Relaxed point defects in ZnAlON (Pmc21)

Each is one defect in a periodic cell, named by the atoms that it adds and removes. Nearby atoms may have rearranged, and its site needn't be the most stable one. Unless it was free, the lattice is the bulk crystal's, which may come from another functional.

One interstitial Al atom (Al17N16O16Zn16, charge +3), loosely relaxed in r2SCAN:
65
Lattice="-6.2911 5.5144 5.0848 -6.2911 5.5144 -5.0848 -6.2911 -5.5144 5.0848" pbc="T T T"
Zn -9.423 4.672 -2.537
Zn -6.305 4.671 -2.537
O -11.207 2.106 -0.854
O -4.52 2.106 -0.854
O -11.02 7.527 -0.83
O -7.865 1.84 -0.652
N -9.429 4.399 -0.595
N -6.299 4.398 -0.595
Zn -10.089 0.823 -0.127
Zn -5.635 0.819 -0.131
Al -10.998 9.177 -0.072
Zn -2.997 0.839 -0.005
Al -7.864 3.62 -0.031
Al -11.041 3.732 -0.046
Al -4.686 3.733 -0.047
Zn -9.443 6.273 -0.031
Zn -12.585 6.399 0.086
Al -7.862 0.397 0.534
O -10.988 9.074 1.73
N -9.318 1.005 1.787
N -6.408 1.005 1.787
O -14.155 3.525 1.775
O -11.009 3.523 1.77
O -4.718 3.523 1.77
O -7.864 3.563 1.79
O -14.155 9.021 1.783
N -12.551 1.034 1.936
N -3.176 1.034 1.936
N -9.419 6.586 1.898
N -12.561 6.581 2.049
Al -14.154 1.819 2.433
Al -10.978 1.842 2.447
Al -4.749 1.842 2.447
Al -10.962 7.409 2.422
Zn -15.704 4.679 2.545
Zn -12.605 4.678 2.544
Zn -9.442 4.733 2.536
Zn -6.284 4.733 2.536
Al -14.154 7.358 2.549
Zn -9.488 -0.858 2.602
Zn -6.239 -0.858 2.602
Al -7.863 1.962 2.56
O -14.155 1.918 4.246
O -7.863 -3.462 4.281
O -10.999 2.013 4.255
O -7.864 2.018 4.33
N -9.425 -0.951 4.532
N -6.302 -0.952 4.532
N -9.454 4.488 4.494
N -6.273 4.488 4.494
N -15.621 4.564 4.607
N -12.69 4.563 4.607
Al -7.864 -1.787 5.03
Al -14.155 3.477 5.023
Al -11.021 3.662 5.013
Zn -6.439 -4.676 5.08
Zn -12.575 0.757 5.054
Al -7.864 3.691 5.055
Zn -9.434 0.885 5.17
O -14.154 3.561 6.838
O -11.031 3.559 6.815
N -12.599 1.071 6.983
N -9.456 1.067 7.132
Al -14.154 1.862 7.548
Al -11.055 1.893 7.507

O in place of one Zn atom (Al16N16O17Zn15, charge -2), loosely relaxed in r2SCAN:
64
Lattice="-6.2911 5.5144 5.0848 -6.2911 5.5144 -5.0848 -6.2911 -5.5144 5.0848" pbc="T T T"
Zn -6.314 4.581 -2.6
O -10.734 2.134 -0.986
O -7.846 1.98 -0.8
O -4.746 1.975 -0.787
O -10.971 7.446 -0.79
N -6.301 4.446 -0.608
N -9.439 4.486 -0.563
Al -11.023 3.597 -0.053
Al -7.876 3.648 -0.074
Al -4.73 3.648 -0.07
Al -11.033 9.142 -0.075
Zn -9.694 0.809 0.01
Zn -6.322 0.841 -0.005
Zn -3.024 0.825 -0.013
Zn -9.439 6.33 0.017
O -12.047 1.437 0.887
O -7.873 3.509 1.739
O -4.713 3.508 1.741
O -14.156 3.497 1.753
O -10.962 3.606 1.8
O -14.211 8.992 1.755
O -10.996 9.008 1.755
N -3.178 1.032 1.949
N -12.586 6.568 1.946
N -9.422 1.033 1.96
N -6.299 1.036 1.961
N -9.432 6.568 1.953
N -12.649 0.978 2.204
Al -11.019 1.859 2.385
Zn -6.279 -0.844 2.549
Al -14.228 1.854 2.503
Al -7.867 1.85 2.47
Al -4.738 1.851 2.474
Zn -12.582 4.684 2.519
Zn -9.392 4.692 2.541
Al -14.182 7.329 2.482
Al -11.004 7.344 2.489
Zn -9.436 -0.832 2.551
Zn -3.175 -0.846 2.564
Zn -6.3 4.812 2.703
O -8.014 -3.469 4.224
O -7.915 1.933 4.291
O -14.185 2.008 4.313
O -11.003 2.013 4.26
N -9.449 -1.064 4.502
N -6.294 -1.067 4.506
N -6.309 4.269 4.494
N -15.752 4.45 4.492
N -12.602 4.475 4.478
N -9.434 4.463 4.495
Al -7.863 -1.9 5.006
Zn -12.568 0.819 5.033
Zn -9.46 0.815 5.028
Al -7.876 3.627 5.012
Al -14.171 3.684 5.015
Al -11.016 3.678 4.969
Zn -6.301 0.825 5.069
O -14.15 3.535 6.824
O -11.019 3.537 6.775
N -9.432 1.006 6.974
N -12.579 1.071 6.992
Al -10.985 1.858 7.494
Zn -9.475 -0.839 7.619
Al -14.152 1.858 7.566

O in place of one Zn atom (Al16N16O17Zn15, charge -4), loosely relaxed in r2SCAN:
64
Lattice="-6.2911 5.5144 5.0848 -6.2911 5.5144 -5.0848 -6.2911 -5.5144 5.0848" pbc="T T T"
Zn -6.292 4.777 -2.683
O -10.932 2.084 -0.851
O -7.873 1.968 -0.816
O -4.705 1.968 -0.815
N -6.29 4.421 -0.663
N -9.444 4.497 -0.647
O -10.908 7.392 -0.624
Al -7.885 3.663 -0.17
Al -4.694 3.663 -0.17
Al -10.999 3.679 -0.089
Al -11.22 9.228 -0.11
Zn -6.29 0.881 0.007
Zn -9.406 6.323 0.041
Zn -12.58 6.372 0.012
Zn -9.572 0.904 0.061
Zn -3.008 0.905 0.061
O -12.58 10.276 0.456
O -8.025 3.556 1.585
O -4.555 3.556 1.584
O -14.16 3.584 1.746
O -11.001 3.584 1.745
O -14.309 8.974 1.763
O -10.848 8.972 1.761
N -6.289 1.058 1.942
N -9.365 1.171 2.012
N -3.214 1.171 2.013
N -9.395 6.534 1.985
N -12.579 6.578 1.982
Zn -6.289 4.85 2.368
Zn -9.456 -0.735 2.497
Zn -3.123 -0.734 2.497
N -12.58 1.215 2.537
Zn -12.58 4.683 2.542
Al -14.193 7.352 2.46
Al -10.966 7.352 2.461
Zn -6.289 -0.774 2.558
Al -14.207 1.938 2.557
Al -10.954 1.938 2.556
Al -7.694 2.079 2.619
Al -4.886 2.081 2.62
Zn -9.363 4.685 2.565
N -6.29 3.405 3.531
O -7.937 -3.431 4.235
N -9.425 -1.017 4.438
O -14.319 2.121 4.38
O -10.841 2.122 4.379
N -6.289 -1.026 4.512
O -7.962 1.878 4.46
N -15.837 4.532 4.527
N -12.58 4.487 4.512
N -9.323 4.533 4.528
Zn -12.579 0.916 4.775
Al -7.871 -1.835 4.996
Al -7.649 3.714 4.974
Al -14.227 3.761 5.048
Al -10.933 3.762 5.048
Zn -9.463 0.809 5.125
O -14.144 3.584 6.845
O -11.015 3.585 6.845
N -12.58 1.145 6.884
N -9.473 1.02 7.07
Al -11.015 1.892 7.55
Zn -9.505 -0.831 7.65
Al -14.145 1.892 7.551

O in place of one Zn atom (Al16N16O17Zn15, charge -3, atomic moments summing to 0.8 μB), loosely relaxed in r2SCAN:
64
Lattice="-6.2911 5.5144 5.0848 -6.2911 5.5144 -5.0848 -6.2911 -5.5144 5.0848" pbc="T T T"
Zn -6.29 4.716 -2.674
O -10.929 2.09 -0.851
O -7.87 1.972 -0.803
O -4.709 1.972 -0.803
O -10.898 7.42 -0.67
N -6.289 4.423 -0.625
N -9.439 4.501 -0.621
Al -11.005 3.681 -0.083
Al -7.883 3.66 -0.138
Al -4.695 3.66 -0.139
Al -11.163 9.235 -0.09
Zn -9.584 0.896 0.033
Zn -6.29 0.895 0.028
Zn -2.994 0.896 0.033
Zn -9.397 6.34 0.035
Zn -12.58 6.388 0.001
O -12.581 10.338 0.367
O -7.996 3.537 1.633
O -4.583 3.537 1.633
O -14.153 3.572 1.751
O -11.008 3.573 1.752
O -14.247 8.986 1.77
O -10.914 8.987 1.77
N -9.404 1.13 1.988
N -6.288 1.113 1.987
N -3.173 1.129 1.988
N -12.58 6.575 1.97
N -9.401 6.552 1.981
Zn -6.289 4.863 2.34
N -12.579 1.136 2.427
Zn -9.46 -0.76 2.518
Zn -3.118 -0.761 2.519
Al -14.177 1.912 2.527
Al -10.981 1.913 2.527
Zn -12.58 4.691 2.548
Al -14.181 7.348 2.472
Al -10.979 7.349 2.473
Zn -6.288 -0.762 2.556
Al -7.811 1.993 2.576
Al -4.766 1.992 2.575
Zn -9.378 4.692 2.562
N -6.29 3.573 3.666
O -7.94 -3.424 4.234
O -7.971 1.905 4.415
O -14.267 2.112 4.352
O -10.893 2.112 4.352
N -9.431 -1.014 4.464
N -6.289 -1.011 4.508
N -15.813 4.524 4.525
N -12.58 4.513 4.523
N -9.348 4.524 4.525
Zn -12.58 0.897 4.81
Al -7.864 -1.832 5.002
Al -7.707 3.72 4.994
Al -14.208 3.757 5.041
Al -10.953 3.757 5.041
Zn -9.472 0.825 5.12
O -14.153 3.597 6.846
O -11.007 3.597 6.845
N -12.58 1.161 6.886
N -9.468 1.036 7.065
Zn -9.491 -0.823 7.647
Al -14.145 1.903 7.554
Al -11.015 1.903 7.554

O in place of one Zn atom (Al16N16O17Zn15, charge +1, atomic moments summing to 0.8 μB), loosely relaxed in r2SCAN:
64
Lattice="-6.2911 5.5144 5.0848 -6.2911 5.5144 -5.0848 -6.2911 -5.5144 5.0848" pbc="T T T"
Zn -6.287 4.49 -2.471
O -7.839 2.013 -0.776
O -4.738 2.013 -0.776
O -10.829 2.076 -0.848
O -11.064 7.602 -0.793
N -9.425 4.515 -0.564
N -6.289 4.485 -0.555
Al -11.008 3.671 -0.108
Zn -6.287 0.837 -0.003
Zn -9.456 0.867 -0.046
Zn -3.121 0.866 -0.046
Al -7.866 3.682 -0.043
Al -4.711 3.682 -0.044
Zn -9.42 6.384 -0.03
Al -10.913 9.193 0.023
O -12.59 0.496 0.264
N -12.578 0.74 1.713
O -14.109 3.477 1.711
O -11.052 3.478 1.712
O -7.828 3.564 1.797
O -4.75 3.564 1.797
O -14.193 9.029 1.803
O -10.964 9.028 1.804
N -9.399 1.032 1.934
N -3.178 1.031 1.934
N -12.58 6.582 1.948
N -9.438 6.562 1.917
N -6.288 1.058 1.951
Al -14.197 1.823 2.379
Al -10.962 1.823 2.379
Zn -6.289 -0.831 2.499
Al -7.843 1.871 2.473
Al -4.734 1.871 2.473
Zn -12.581 4.695 2.503
Zn -9.441 4.694 2.51
Al -14.162 7.342 2.5
Al -10.996 7.341 2.5
Zn -9.368 -0.837 2.56
Zn -3.21 -0.838 2.56
Zn -6.29 4.763 2.626
O -8.047 -3.436 4.233
O -14.086 1.977 4.184
O -11.076 1.977 4.183
O -7.805 2.088 4.292
N -9.446 -0.996 4.52
N -6.29 -1.034 4.459
N -15.709 4.48 4.471
N -12.58 4.488 4.454
N -9.452 4.479 4.471
N -6.287 4.654 4.81
Al -7.864 -1.842 4.975
Al -14.129 3.66 4.963
Al -11.032 3.66 4.963
Zn -12.579 0.826 5.13
Zn -6.289 0.824 5.083
Zn -9.45 0.87 5.058
Al -7.955 3.678 5.107
O -14.149 3.515 6.778
O -11.011 3.515 6.779
N -9.431 1.05 7.005
N -12.58 1.069 7.073
Zn -9.429 -0.82 7.595
Al -14.166 1.867 7.571
Al -10.994 1.867 7.573

O in place of one Al atom (Al15N16O17Zn16, charge +1), relaxed in r2SCAN:
64
Lattice="-6.2911 5.5144 5.0848 -6.2911 5.5144 -5.0848 -6.2911 -5.5144 5.0848" pbc="T T T"
Zn -6.241 4.537 -2.546
O -11.009 2.047 -0.786
O -7.903 1.997 -0.756
O -4.718 1.991 -0.782
O -11.01 7.488 -0.812
N -9.418 4.507 -0.648
N -6.297 4.466 -0.596
Zn -9.496 0.84 -0.232
Al -7.893 3.692 -0.078
Al -4.718 3.661 -0.067
Al -11.008 3.767 -0.089
Al -11.009 9.14 -0.082
Zn -6.302 0.834 -0.005
Zn -3.132 0.834 -0.004
Zn -9.413 6.35 0.009
O -11.008 3.867 1.648
O -14.09 3.52 1.735
O -7.928 3.518 1.735
O -4.717 3.516 1.748
O -11.011 8.994 1.734
O -4.718 -1.925 1.791
O -14.138 9.048 1.755
N -12.23 0.959 1.938
N -9.804 0.955 1.939
N -6.378 1.093 1.951
N -3.052 1.093 1.951
N -12.598 6.595 1.96
N -9.419 6.597 1.96
O -11.01 1.55 2.244
Zn -9.489 -0.983 2.539
Zn -6.301 -0.802 2.508
Zn -3.134 -0.801 2.507
Al -4.715 1.835 2.461
Al -14.058 1.905 2.498
Al -7.95 1.907 2.499
Zn -15.701 4.645 2.532
Zn -6.313 4.646 2.533
Al -11.009 7.325 2.481
Al -14.155 7.37 2.49
Zn -12.504 4.699 2.551
Zn -9.514 4.7 2.551
O -7.823 -3.518 4.328
O -14.089 1.994 4.286
O -7.927 1.994 4.284
N -6.308 -1.009 4.437
N -9.43 -1.048 4.488
N -15.722 4.442 4.516
N -6.296 4.442 4.514
N -12.573 4.484 4.51
N -9.444 4.484 4.51
O -11.008 1.923 4.669
Zn -6.232 -4.674 4.861
Al -7.834 -1.823 5.007
Al -11.008 3.646 5.024
Al -14.123 3.665 5.018
Al -7.894 3.665 5.018
Zn -12.539 0.827 5.128
Zn -9.479 0.826 5.128
Zn -6.312 0.833 5.094
O -14.17 3.535 6.84
N -12.588 1.028 7.118
N -9.429 1.028 7.119
Al -11.009 1.891 7.515
Al -14.153 1.855 7.575

O in place of one Al atom (Al15N16O17Zn16, charge -1), loosely relaxed in r2SCAN:
64
Lattice="-6.2911 5.5144 5.0848 -6.2911 5.5144 -5.0848 -6.2911 -5.5144 5.0848" pbc="T T T"
Zn -6.268 4.637 -2.567
Zn -9.397 4.739 -2.567
O -11.009 2.069 -0.917
O -7.888 2.002 -0.775
O -4.717 1.988 -0.793
O -11.009 7.489 -0.821
N -6.291 4.448 -0.606
N -9.404 4.514 -0.643
Zn -9.562 0.868 -0.14
Al -11.008 3.733 -0.124
Al -7.881 3.682 -0.081
Al -4.717 3.66 -0.079
Al -11.008 9.154 -0.082
Zn -6.324 0.846 -0.018
Zn -3.111 0.847 -0.019
Zn -9.409 6.353 0.007
O -11.007 3.867 1.607
O -14.096 3.523 1.729
O -7.921 3.525 1.73
O -4.717 3.516 1.736
O -14.161 9.036 1.734
O -11.009 9.022 1.735
O -4.718 -1.814 1.831
N -12.327 0.984 1.863
N -9.689 0.984 1.864
N -6.383 1.112 1.939
N -3.052 1.111 1.938
N -12.589 6.607 1.953
N -9.428 6.608 1.953
Al -4.718 1.843 2.447
Zn -9.458 -0.878 2.517
Zn -6.33 -0.774 2.518
O -11.011 1.394 2.503
Al -13.996 1.875 2.452
Al -8.022 1.876 2.453
Zn -15.692 4.652 2.543
Zn -12.492 4.689 2.52
Zn -9.525 4.691 2.522
Zn -6.321 4.652 2.542
Al -14.156 7.368 2.486
Al -11.009 7.361 2.467
O -7.836 -3.514 4.309
O -14.077 1.997 4.256
O -7.939 1.999 4.257
N -6.32 -1.001 4.441
N -9.434 -1.067 4.478
N -15.723 4.444 4.503
N -6.293 4.443 4.502
N -12.573 4.491 4.49
N -9.443 4.492 4.492
Zn -6.165 -4.647 4.944
Al -7.843 -1.832 5.002
Al -14.129 3.665 4.996
Al -7.887 3.665 4.998
Zn -12.573 0.799 5.109
Zn -9.441 0.797 5.109
Zn -6.318 0.838 5.092
O -11.007 1.956 5.054
Al -11.008 3.697 5.065
O -14.145 3.521 6.816
N -12.619 1.009 7.098
N -9.396 1.008 7.099
Al -11.007 1.9 7.33
Al -14.151 1.854 7.57

O in place of one Al atom (Al15N16O17Zn16, charge -3), loosely relaxed in r2SCAN:
64
Lattice="-6.2911 5.5144 5.0848 -6.2911 5.5144 -5.0848 -6.2911 -5.5144 5.0848" pbc="T T T"
N -7.171 6.105 -3.47
Zn -9.245 4.784 -2.595
Zn -5.984 5.063 -2.435
O -10.958 2.039 -0.812
O -7.82 2.036 -0.807
O -4.751 2.031 -0.793
O -11.067 7.499 -0.737
N -9.392 4.504 -0.646
N -6.249 4.523 -0.571
Zn -9.35 0.816 -0.128
Al -10.974 3.716 -0.073
Al -7.836 3.714 -0.104
Al -4.709 3.674 -0.06
Zn -6.243 0.861 0.015
Zn -9.451 6.346 0.001
Al -10.984 9.169 -0.026
Zn -12.262 0.802 0.173
Zn -2.864 0.804 0.164
O -7.889 3.565 1.723
O -10.981 3.793 1.666
O -14.271 8.916 1.712
O -4.714 -1.919 1.797
O -10.824 0.851 1.845
N -9.318 0.861 1.826
O -14.173 3.52 1.753
O -4.797 3.573 1.758
O -10.953 9.011 1.771
N -9.435 6.594 1.945
N -6.436 1.097 1.965
N -3.42 1.145 2.015
N -12.587 6.548 1.976
Zn -6.264 -0.789 2.52
Al -14.357 1.849 2.462
Al -7.99 1.924 2.492
Al -4.914 1.928 2.53
Zn -12.495 4.624 2.542
Al -14.159 7.343 2.469
Al -11.017 7.361 2.493
Zn -9.344 -0.925 2.577
Zn -9.512 4.701 2.557
Zn -6.33 4.739 2.565
O -7.921 -3.438 4.244
O -14.156 2.003 4.27
O -7.891 2.04 4.296
N -9.425 -1.023 4.537
N -6.292 -1.025 4.468
N -15.706 4.413 4.475
N -6.221 4.434 4.471
N -12.555 4.498 4.519
N -9.401 4.515 4.513
O -10.991 1.988 4.632
Al -7.844 -1.841 5.019
Al -14.115 3.664 4.998
Al -10.967 3.68 5.041
Zn -6.345 0.834 5.11
Zn -12.531 0.9 5.092
Zn -9.478 0.875 5.093
Al -7.82 3.736 5.068
O -14.101 3.499 6.801
N -9.443 0.999 7.106
N -12.588 1.075 7.073
Al -11.001 1.897 7.527
Zn -9.461 -0.874 7.609
Al -14.158 1.854 7.567

O in place of one Al atom (Al15N16O17Zn16, charge -5), loosely relaxed in r2SCAN:
64
Lattice="-6.2911 5.5144 5.0848 -6.2911 5.5144 -5.0848 -6.2911 -5.5144 5.0848" pbc="T T T"
Zn -9.391 4.733 -2.501
Zn -6.322 4.346 -2.393
O -10.453 2.285 -1.362
O -4.691 1.935 -0.753
O -7.795 2.01 -0.792
O -11.035 7.512 -0.735
N -9.337 4.527 -0.569
N -6.215 4.328 -0.433
Al -10.99 3.559 -0.073
Zn -3.086 0.832 0.013
Zn -6.363 0.857 0.009
Al -7.842 3.639 -0.016
Al -4.657 3.582 0.034
Al -11.028 9.18 -0.032
Zn -9.883 1.005 0.139
Zn -12.558 6.253 0.096
Zn -9.389 6.313 0.12
Zn -12.637 0.641 0.537
O -11.547 2.1 0.734
O -10.948 4.355 1.572
O -14.268 8.945 1.727
O -14.133 3.467 1.776
O -7.839 3.525 1.808
O -11.01 8.987 1.772
N -9.177 0.855 1.926
N -6.231 1.105 1.946
N -3.244 1.102 1.942
O -4.692 3.55 1.856
N -12.608 6.639 2.011
N -9.361 6.674 2.03
Zn -6.268 -0.782 2.507
N -13.031 0.62 2.466
Al -7.833 1.824 2.471
Al -4.737 1.885 2.544
Zn -12.547 4.665 2.523
Zn -9.384 4.728 2.542
Al -14.244 7.317 2.509
Al -10.987 7.325 2.515
Zn -9.434 -0.844 2.603
Al -14.273 1.834 2.586
Zn -15.707 4.717 2.596
Zn -6.269 4.804 2.611
O -7.835 -3.579 4.306
O -7.801 1.994 4.282
N -6.298 -1.049 4.423
O -14.33 2.132 4.365
N -9.392 -1.196 4.527
N -15.81 4.547 4.537
N -12.629 4.499 4.479
N -9.419 4.485 4.483
N -6.322 4.46 4.572
Zn -12.544 0.823 4.656
O -10.961 1.977 4.756
Zn -9.406 0.763 4.868
Al -7.773 -1.938 5.036
Al -7.896 3.624 5.026
Al -11.025 3.708 4.951
Al -14.221 3.772 5.064
O -11.004 3.709 6.74
N -9.342 0.912 6.832
O -14.076 3.526 6.841
N -12.552 1.052 6.926
Al -10.907 1.895 7.173
Al -14.045 1.87 7.572

O in place of one Al atom (Al15N16O17Zn16, charge +2, atomic moments summing to 0.8 μB), relaxed in r2SCAN:
64
Lattice="-6.2911 5.5144 5.0848 -6.2911 5.5144 -5.0848 -6.2911 -5.5144 5.0848" pbc="T T T"
Zn -6.236 4.529 -2.544
O -11.009 2.04 -0.789
O -7.902 1.997 -0.755
O -4.717 1.983 -0.771
O -11.009 7.481 -0.802
N -9.422 4.514 -0.632
N -6.295 4.468 -0.597
Zn -9.488 0.837 -0.251
Al -11.013 3.749 -0.113
Al -7.886 3.691 -0.075
Al -4.718 3.661 -0.063
Al -11.008 9.14 -0.08
Zn -6.307 0.844 -0.002
Zn -3.129 0.841 0.003
Zn -9.41 6.358 0.005
O -11.002 3.874 1.647
O -14.077 3.521 1.742
O -7.939 3.521 1.738
O -11.008 8.985 1.735
O -4.719 -1.913 1.787
O -4.718 3.511 1.752
O -14.146 9.052 1.757
N -12.22 0.955 1.945
N -9.803 0.955 1.947
N -6.384 1.085 1.956
N -3.051 1.084 1.961
N -12.599 6.588 1.967
N -9.418 6.586 1.968
O -11.007 1.548 2.22
Zn -9.489 -0.988 2.541
Zn -6.306 -0.8 2.517
Zn -3.134 -0.802 2.514
Al -4.718 1.832 2.465
Al -14.062 1.906 2.505
Al -7.954 1.908 2.502
Zn -6.306 4.641 2.529
Zn -12.507 4.696 2.537
Zn -9.505 4.692 2.546
Al -11.01 7.328 2.495
Al -14.162 7.373 2.491
O -7.826 -3.519 4.333
O -14.089 1.993 4.293
O -7.927 1.995 4.289
N -9.432 -1.046 4.489
N -6.309 -1.004 4.451
N -15.723 4.443 4.512
N -6.293 4.443 4.512
N -12.575 4.497 4.5
N -9.441 4.496 4.502
O -11.009 1.932 4.65
Zn -6.239 -4.676 4.845
Al -7.841 -1.823 5.011
Al -14.129 3.666 5.018
Al -11.007 3.652 5.019
Al -7.889 3.667 5.018
Zn -12.533 0.827 5.12
Zn -9.484 0.828 5.119
Zn -6.318 0.841 5.09
O -14.164 3.534 6.84
N -12.586 1.026 7.114
N -9.432 1.027 7.113
Al -11.009 1.895 7.509
Zn -9.418 -0.872 7.612
Al -14.145 1.858 7.58

O in place of one Al atom (Al15N16O17Zn16, charge -2, atomic moments summing to 0.8 μB), loosely relaxed in r2SCAN:
64
Lattice="-6.2911 5.5144 5.0848 -6.2911 5.5144 -5.0848 -6.2911 -5.5144 5.0848" pbc="T T T"
Zn -9.367 4.731 -2.576
Zn -6.129 4.853 -2.487
O -11.009 2.033 -0.895
O -7.878 2.003 -0.798
O -4.731 1.995 -0.797
O -11.025 7.498 -0.789
N -9.418 4.491 -0.639
N -6.286 4.452 -0.58
Zn -9.532 0.88 -0.104
Al -11.018 3.696 -0.109
Al -7.878 3.678 -0.097
Al -4.717 3.66 -0.067
Al -11.021 9.171 -0.065
Zn -3.121 0.84 0.001
Zn -6.317 0.85 -0.033
Zn -9.442 6.332 0.01
O -11.012 3.818 1.623
O -14.181 3.549 1.749
O -7.889 3.53 1.722
O -4.73 3.534 1.747
O -14.208 9.008 1.724
O -4.725 -1.828 1.842
N -12.759 0.976 1.781
O -11.003 9.042 1.751
N -9.298 0.876 1.883
N -6.301 1.091 1.923
N -3.183 1.101 1.945
N -12.596 6.581 1.962
N -9.456 6.588 1.956
Al -14.159 1.865 2.441
Zn -9.356 -0.966 2.534
Zn -6.313 -0.782 2.528
Al -7.851 1.89 2.458
Al -4.737 1.871 2.476
Zn -12.514 4.639 2.51
Zn -15.718 4.688 2.546
Zn -9.537 4.657 2.528
Zn -6.315 4.661 2.537
Al -14.17 7.368 2.459
Al -11.029 7.369 2.469
O -10.406 1.252 2.678
O -7.9 -3.497 4.276
O -14.173 1.999 4.267
O -7.898 2.002 4.26
N -9.44 -1.074 4.489
N -6.33 -1.024 4.455
N -6.295 4.424 4.474
N -15.739 4.46 4.507
N -12.589 4.493 4.489
N -9.45 4.483 4.497
Zn -6.239 -4.671 4.995
Al -7.864 -1.846 5.022
Zn -9.506 0.826 5.016
Al -14.147 3.664 4.986
Al -7.881 3.672 5.021
Zn -12.63 0.822 5.092
Zn -6.332 0.825 5.104
O -11.077 1.972 5.057
Al -11.024 3.703 5.074
O -14.104 3.473 6.793
N -12.634 1.003 7.096
N -9.414 1.016 7.05
Al -11.021 1.889 7.336
Al -14.17 1.828 7.563

O in place of one Al atom (Al15N16O17Zn16, charge -4, atomic moments summing to 0.8 μB), loosely relaxed in r2SCAN:
64
Lattice="-6.2911 5.5144 5.0848 -6.2911 5.5144 -5.0848 -6.2911 -5.5144 5.0848" pbc="T T T"
Zn -9.441 4.693 -2.473
Zn -6.238 4.529 -2.415
O -10.375 2.299 -1.257
O -4.709 1.977 -0.755
O -7.714 2.056 -0.816
O -11.009 7.494 -0.726
N -9.366 4.548 -0.53
N -6.235 4.451 -0.468
Zn -6.381 0.857 0.048
Al -10.988 3.515 0.017
Al -4.68 3.628 0
Al -7.847 3.666 -0.038
Al -11.026 9.162 -0.033
Zn -3.161 0.822 0.066
Zn -9.863 0.926 0.133
Zn -12.575 6.259 0.052
Zn -9.413 6.348 0.098
O -11.614 1.918 0.645
O -10.932 4.1 1.709
O -14.139 3.508 1.776
O -7.814 3.528 1.783
O -4.69 3.543 1.814
O -14.217 8.992 1.756
O -11.013 9.015 1.778
N -9.154 0.863 1.887
N -6.217 1.093 1.984
N -3.213 1.082 2.003
N -12.578 6.62 1.971
N -9.38 6.659 2.017
N -13.04 0.693 2.067
Zn -6.267 -0.796 2.538
Al -7.827 1.832 2.469
Zn -12.521 4.696 2.542
Al -14.188 7.343 2.499
Al -10.992 7.351 2.515
Zn -9.422 -0.812 2.603
Al -14.244 1.885 2.557
Al -4.72 1.888 2.551
Zn -15.698 4.736 2.58
Zn -9.383 4.731 2.561
Zn -6.27 4.721 2.56
O -7.905 -3.552 4.313
O -7.835 1.967 4.29
O -14.199 2.077 4.354
N -9.405 -1.148 4.525
N -6.27 -1.085 4.466
N -6.323 4.358 4.491
N -15.795 4.492 4.512
N -12.62 4.515 4.499
N -9.419 4.486 4.513
O -11.015 1.968 4.651
Zn -9.454 0.801 4.895
Al -11.029 3.684 4.949
Al -7.801 -1.901 5.042
Zn -12.564 0.867 5.035
Al -7.902 3.602 5.04
Al -14.194 3.754 5.058
Zn -6.531 -4.888 5.221
O -14.077 3.512 6.84
O -11.005 3.656 6.759
N -9.342 0.963 6.863
N -12.533 1.066 7.073
Al -10.884 1.906 7.313
Al -14.086 1.88 7.593

N in place of one Zn atom (Al16N17O16Zn15, charge +1), loosely relaxed in r2SCAN:
64
Lattice="-6.2911 5.5144 5.0848 -6.2911 5.5144 -5.0848 -6.2911 -5.5144 5.0848" pbc="T T T"
N -6.832 5.678 -4.496
Zn -6.27 4.426 -2.419
O -10.889 2.029 -0.823
O -7.84 2.007 -0.794
O -4.726 2.006 -0.782
O -11.08 7.642 -0.782
N -9.44 4.496 -0.58
N -6.291 4.491 -0.522
Zn -9.453 0.864 -0.054
Al -11.021 3.644 -0.114
Al -7.887 3.664 -0.066
Al -4.693 3.665 -0.056
Zn -6.265 0.834 -0.003
Zn -3.043 0.835 -0.015
Zn -12.566 6.347 -0.001
Zn -9.422 6.369 -0.031
Al -10.89 9.234 0.036
N -12.61 0.811 1.676
O -11.06 3.445 1.706
O -14.117 3.483 1.717
O -7.846 3.536 1.774
O -4.753 3.555 1.786
O -14.153 9.004 1.783
O -10.977 9.024 1.815
N -9.383 1.014 1.925
N -9.43 6.549 1.913
N -3.184 1.037 1.96
N -6.28 1.053 1.952
N -12.571 6.561 1.953
Al -14.202 1.831 2.403
Al -10.957 1.778 2.352
Zn -6.318 4.717 2.372
Zn -6.276 -0.838 2.5
Zn -3.209 -0.843 2.545
Al -7.84 1.846 2.472
Al -4.735 1.867 2.49
Zn -12.572 4.676 2.511
Zn -9.472 4.679 2.507
Al -14.158 7.32 2.483
Al -10.987 7.32 2.5
Zn -9.345 -0.841 2.566
O -8.015 -3.43 4.229
O -14.093 1.982 4.206
O -11.076 1.962 4.163
O -7.803 2.079 4.286
N -9.44 -0.998 4.52
N -6.287 -1.026 4.461
N -15.686 4.483 4.466
N -12.569 4.481 4.462
N -9.455 4.462 4.459
N -6.245 4.752 4.942
Al -7.857 -1.843 4.976
Al -11.025 3.643 4.958
Al -14.119 3.665 4.972
Zn -12.576 0.866 5.1
Zn -9.449 0.867 5.064
Al -7.946 3.683 5.074
O -14.143 3.511 6.784
O -11.004 3.494 6.781
N -9.437 1.042 7.01
N -12.583 1.063 7.06
Zn -9.41 -0.829 7.595
Al -10.998 1.847 7.59
Al -14.168 1.861 7.574
